Relaxed surfaces of Ag3Ge5P6 (I-43m)

Miller indices refer to the conventional cell with roughly a = 10.3 Å. A slab's termination, or an adsorbate's site, needn't be the most stable one. Unless it was free, the lattice is the bulk crystal's, which may come from another functional.

A (100) slab (12 Ag, 20 Ge and 24 P atoms), relaxed in r2SCAN with the first 20 atoms held:
56
Lattice="10.36 0 0 0 10.36 0 0 0 25.8958" pbc="T T F"
P 6.508 1.441 11.686
P 8.919 3.852 11.686
P 1.441 6.508 11.686
P 3.852 8.919 11.686
P 1.328 1.328 11.799
P 9.032 9.032 11.799
Ag 5.18 5.18 12.38
Ge 2.979 2.979 12.559
Ge 7.381 7.381 12.559
Ge 5.18 0 12.948
Ge 0 5.18 12.948
Ge 8.159 2.201 13.336
Ge 2.201 8.159 13.336
Ag 0 0 13.516
P 6.508 3.852 14.097
P 3.852 6.508 14.097
P 3.739 1.328 14.21
P 1.328 3.739 14.21
P 9.032 6.621 14.21
P 6.621 9.032 14.21
Ge 1.807 1.807 7.348
Ge 8.553 8.553 7.348
Ag 0 0 8.029
P 8.77 1.59 8.877
P 1.59 8.77 8.877
P 3.425 1.826 9.051
P 1.826 3.425 9.051
P 8.534 6.935 9.051
P 6.935 8.534 9.051
Ge 7.833 0.019 10.334
Ge 10.341 2.527 10.334
Ge 0.019 7.833 10.334
Ge 2.527 10.341 10.334
Ag 5.159 3.182 10.454
Ag 3.182 5.159 10.454
Ag 7.178 5.201 10.454
Ag 5.201 7.178 10.454
Ag 8.329 0.086 15.437
Ag 10.274 2.031 15.437
Ag 0.086 8.329 15.437
Ag 2.031 10.274 15.437
Ge 5.138 2.601 15.551
Ge 2.601 5.138 15.551
Ge 7.759 5.222 15.551
Ge 5.222 7.759 15.551
P 6.555 1.293 16.907
P 9.067 3.805 16.907
P 1.293 6.555 16.907
P 3.805 9.067 16.907
P 3.603 3.603 17.008
P 6.757 6.757 17.008
Ag 5.18 5.18 17.915
Ge 7.075 3.285 18.187
Ge 3.285 7.075 18.187
Ge 5.18 0 18.361
Ge 0 5.18 18.361

A (100) slab (24 Ag, 40 Ge and 48 P atoms), relaxed in r2SCAN:
112
Lattice="10.36 0 0 0 20.72 0 0 0 24.76" pbc="T T F"
Ge 5.222 7.491 6.949
Ge 6.267 12.844 7.305
Ge 1.902 5.916 7.374
Ag 0.148 8.181 7.647
Ag 2.103 10.537 7.679
Ge 6.637 5.417 7.772
Ag 8.451 10.387 7.831
Ag 10.334 12.361 7.977
P 4.098 12.017 8.346
P 1.408 14.331 8.276
P 1.29 3.889 8.412
P 6.518 8.96 8.417
P 4.4 2.059 8.462
P 8.745 6.436 8.48
P 8.263 16.27 8.517
P 4.237 17.425 8.516
P 5.907 18.833 8.53
P 3.839 6.461 8.618
P 6.748 14.631 8.849
P 6.177 3.4 8.891
Ge 8.177 2.085 9.409
Ge 2.313 18.559 9.413
Ge 2.251 8.049 9.497
Ge 8.047 12.648 9.5
Ag 0.219 10.099 9.577
Ge 10.269 15.441 9.633
Ag 0.368 20.294 9.573
Ge 5.142 0.056 9.738
Ge 5.154 10.391 9.663
Ge 10.201 5.114 9.757
Ge 2.943 13.55 9.937
Ge 2.914 3.154 10.093
Ge 7.281 7.455 10.138
Ag 4.91 15.554 10.246
Ge 7.167 17.643 10.274
Ag 5.371 5.313 10.4
P 1.362 1.376 10.908
P 1.448 11.744 10.924
P 1.357 16.833 10.9
P 8.976 19.247 10.933
P 1.346 6.412 11.039
P 3.889 8.955 11.027
P 8.973 8.973 11.023
P 6.562 1.359 11.051
P 8.832 3.781 11.07
P 6.437 11.771 11.053
P 8.948 14.176 11.114
P 3.808 19.378 11.082
Ag 3.148 4.997 12.142
Ag 3.052 15.542 12.298
Ge 0 2.589 12.38
Ag 5.18 3.068 12.38
Ag 5.18 7.265 12.38
Ge 0 7.693 12.38
Ge 2.634 10.384 12.364
Ge 7.726 10.384 12.396
Ge 0 12.871 12.38
Ag 5.18 13.575 12.38
Ag 5.18 17.557 12.38
Ge 0 18.031 12.38
Ge 2.524 20.708 12.402
Ge 7.836 20.708 12.358
Ag 7.308 15.542 12.462
Ag 7.212 4.997 12.618
P 1.412 14.176 13.646
P 3.798 1.359 13.709
P 1.528 3.781 13.69
P 9.014 6.412 13.721
P 1.387 8.973 13.737
P 6.471 8.955 13.733
P 3.923 11.771 13.707
P 6.552 19.378 13.678
P 8.912 11.744 13.836
P 1.384 19.247 13.827
P 8.998 1.376 13.852
P 9.003 16.833 13.86
Ag 4.989 5.313 14.36
Ag 5.45 15.554 14.514
Ge 3.193 17.643 14.486
Ge 3.079 7.455 14.622
Ge 7.446 3.154 14.667
Ge 7.417 13.55 14.823
Ge 5.218 0.056 15.022
Ge 0.159 5.114 15.003
Ge 5.206 10.391 15.097
Ge 0.091 15.441 15.127
Ag 10.141 10.099 15.183
Ag 9.992 20.294 15.187
Ge 8.109 8.049 15.263
Ge 2.313 12.648 15.26
Ge 8.047 18.559 15.347
Ge 2.183 2.085 15.351
P 4.183 3.4 15.869
P 3.612 14.631 15.911
P 6.521 6.461 16.142
P 2.097 16.27 16.243
P 6.123 17.425 16.244
P 4.453 18.833 16.23
P 5.96 2.059 16.298
P 9.07 3.889 16.348
P 1.615 6.436 16.28
P 3.842 8.96 16.343
P 6.262 12.017 16.414
P 8.952 14.331 16.484
Ag 0.026 12.361 16.783
Ag 1.909 10.387 16.929
Ge 3.723 5.417 16.988
Ag 10.212 8.181 17.113
Ag 8.257 10.537 17.081
Ge 8.458 5.916 17.386
Ge 4.093 12.844 17.455
Ge 5.138 7.491 17.811

A (110) slab (24 Ag, 40 Ge and 48 P atoms), relaxed in r2SCAN:
112
Lattice="8.972 0 0 -2.9907 16.9178 0 0 0 29.0512" pbc="T T F"
P 1.934 6.267 6.959
P -0.194 16.758 7.498
Ge 4.785 0.964 7.563
Ge 0.453 4.545 7.623
Ag 7.188 2.728 7.709
Ag 4.194 5.741 7.803
Ge 4.827 15.618 8.613
P 5.066 11.812 8.676
P -0.894 7.534 8.757
P 2.436 15.919 8.766
P 2.173 3.302 8.854
Ag 4.701 3.307 8.88
Ag 7.006 5.297 8.882
Ge 1.41 7.379 8.915
P 2.124 9.62 8.855
Ge 1.557 1.057 8.986
P 8.236 0.986 9.105
Ag 0.865 13.978 9.108
Ge 4.367 9.729 9.229
Ag -1.522 12.197 9.187
Ge 4.694 6.052 10.392
Ge -1.308 14.519 10.468
P 8.173 4.053 10.832
Ge -1.44 8.414 10.787
P -0.568 10.571 10.766
P 2.208 12.559 10.754
Ge 4.552 12.66 10.796
Ge 1.591 16.785 10.81
P 5.409 2.047 10.87
Ge 1.528 4.23 10.89
P 2.342 6.412 10.897
P 5.192 8.364 10.893
P 5.337 14.862 10.855
P -0.741 16.824 10.941
Ge 1.787 10.205 11.285
Ge 7.773 1.688 11.406
Ge 4.515 3.103 12.719
P 5.181 5.349 12.664
Ge 7.519 5.261 12.7
Ge -1.435 11.573 12.688
Ge 1.558 13.666 12.699
P -0.776 13.811 12.706
P 2.191 3.113 12.828
P -0.693 7.458 12.803
P 5.21 11.554 12.775
P 2.35 15.852 12.814
Ag 4.862 16.104 13.032
Ag 1.279 0.742 13.113
Ag 1.841 7.64 13.06
Ag 4.235 9.223 13.107
Ag 7.893 1.608 14.526
P 5.347 1.921 14.526
P -0.593 4.105 14.526
Ge 1.761 4.83 14.526
Ag 4.135 6.745 14.526
Ge 6.849 8.436 14.526
Ag 1.883 10.064 14.526
P -0.647 10.376 14.526
P 2.442 12.522 14.526
Ge 4.791 13.228 14.526
Ag -1.899 15.165 14.526
Ge 0.89 16.856 14.526
Ag 1.279 0.742 15.939
Ag 4.235 9.223 15.944
Ag 1.841 7.64 15.991
Ag 4.862 16.104 16.02
P 2.191 3.113 16.223
P -0.693 7.458 16.249
P 2.35 15.852 16.237
Ge 4.515 3.103 16.332
P 5.21 11.554 16.276
P -0.776 13.811 16.345
P 5.181 5.349 16.388
Ge 7.519 5.261 16.351
Ge -1.435 11.573 16.363
Ge 1.558 13.666 16.352
Ge 7.773 1.688 17.646
Ge 1.787 10.205 17.767
P -0.741 16.824 18.11
P 5.409 2.047 18.182
P 8.173 4.053 18.219
Ge 1.528 4.23 18.162
P 2.342 6.412 18.154
P 5.192 8.364 18.158
P 5.337 14.862 18.196
Ge 1.591 16.785 18.241
Ge -1.44 8.414 18.264
P -0.568 10.571 18.286
P 2.208 12.559 18.297
Ge 4.552 12.66 18.256
Ge -1.308 14.519 18.583
Ge 4.694 6.052 18.659
Ge 4.367 9.729 19.822
P 8.236 0.986 19.946
Ag -1.522 12.197 19.864
Ag 0.865 13.978 19.943
Ge 1.557 1.057 20.065
Ge 1.41 7.379 20.136
P 2.173 3.302 20.197
Ag 4.701 3.307 20.171
Ag 7.006 5.297 20.169
P 2.124 9.62 20.196
P -0.894 7.534 20.294
P 2.436 15.919 20.285
P 5.066 11.812 20.375
Ge 4.827 15.618 20.438
Ag 4.194 5.741 21.248
Ag 7.188 2.728 21.342
Ge 0.453 4.545 21.428
Ge 4.785 0.964 21.488
P -0.194 16.758 21.553
P 1.934 6.267 22.092
